Relaxed structures: Fm-3m Ca(111) on R-3m RbErS2(0001)

2 cells of Ca(111) on 2 of RbErS2(0001), with [10-1] along [11-20]; the film is strained by +1.8% and +1.8% in the plane and −0.5% along its normal. The learned potential PET-MAD placed the film on the substrate, for up to three pairs of terminations. DFT then relaxed up to 6 Å on each side of the interface, with the rest of the substrate held and the rest of the film rigid, and the same atoms of each slab alone.

The interface (8 Ca, 6 Er, 6 Rb and 12 S atoms), relaxed in r2SCAN+rVV10:
32
Lattice="-1.9996 3.4635 0 -5.9989 -3.4635 0 0 0 50.4" pbc="T T F"
Rb -4.022 -0.013 7.209
S -6 -1.152 9.293
S -2.006 -1.156 9.272
Er -4.021 -2.319 10.785
Er -1.99 1.16 10.751
S -3.99 0.008 12.271
S -0.015 -0.006 12.271
Rb -5.999 -1.154 14.589
Rb -2 -1.154 14.589
S -3.999 -2.309 16.933
S -2 1.155 16.933
Er -3.999 0 18.393
Er 0 0 18.393
S -5.999 -1.154 19.854
S -2 -1.154 19.854
Rb -3.999 -2.309 22.198
Rb -2 1.155 22.198
S -5.989 -3.456 24.538
S -4.01 -0.004 24.538
Er -6.017 -1.163 26.022
Er -1.984 -1.144 25.992
S -2.003 1.154 27.445
S -3.996 -2.305 27.456
Rb -3.99 0.009 29.536
Ca -1.206 1.662 33.649
Ca -3.195 -1.797 33.809
Ca -5.204 -2.952 36.851
Ca -3.183 0.523 36.895
Ca -5.212 -0.646 40.113
Ca -1.213 -0.646 40.113
Ca -3.211 -1.802 43.232
Ca -1.211 1.661 43.232

The slab of R-3m RbErS2(0001) alone (6 Er, 6 Rb and 12 S atoms), relaxed in r2SCAN+rVV10:
24
Lattice="-1.9996 3.4635 0 -5.9989 -3.4635 0 0 0 35.84" pbc="T T F"
Rb -4.022 -0.013 6.737
S -6 -1.152 8.82
S -2.006 -1.156 8.8
Er -4.021 -2.319 10.313
Er -1.99 1.16 10.279
S -3.99 0.008 11.799
S -0.015 -0.006 11.798
Rb -5.999 -1.154 14.117
Rb -2 -1.154 14.117
S -3.999 -2.309 16.46
S -2 1.155 16.46
Er -3.999 0 17.921
Er 0 0 17.921
S -5.999 -1.154 19.382
S -2 -1.154 19.382
Rb -3.999 -2.309 21.725
Rb -2 1.155 21.725
S -5.989 -3.457 24.072
S -4.011 -0.006 24.076
Er -6.02 -1.167 25.548
Er -3.981 2.319 25.52
S -3.999 -2.309 27.001
S -1.999 1.155 26.987
Rb -3.985 0.009 29.011

The strained slab of Fm-3m Ca(111) alone (8 Ca atoms), relaxed in r2SCAN+rVV10:
8
Lattice="-1.9996 3.4635 0 -5.9989 -3.4635 0 0 0 22.4" pbc="T T F"
Ca -3.208 -1.791 6.506
Ca -1.207 1.673 6.504
Ca -5.207 -2.948 9.604
Ca -3.207 0.517 9.601
Ca -5.21 -0.637 12.777
Ca -1.21 -0.637 12.777
Ca -3.208 -1.793 15.896
Ca -1.208 1.67 15.896
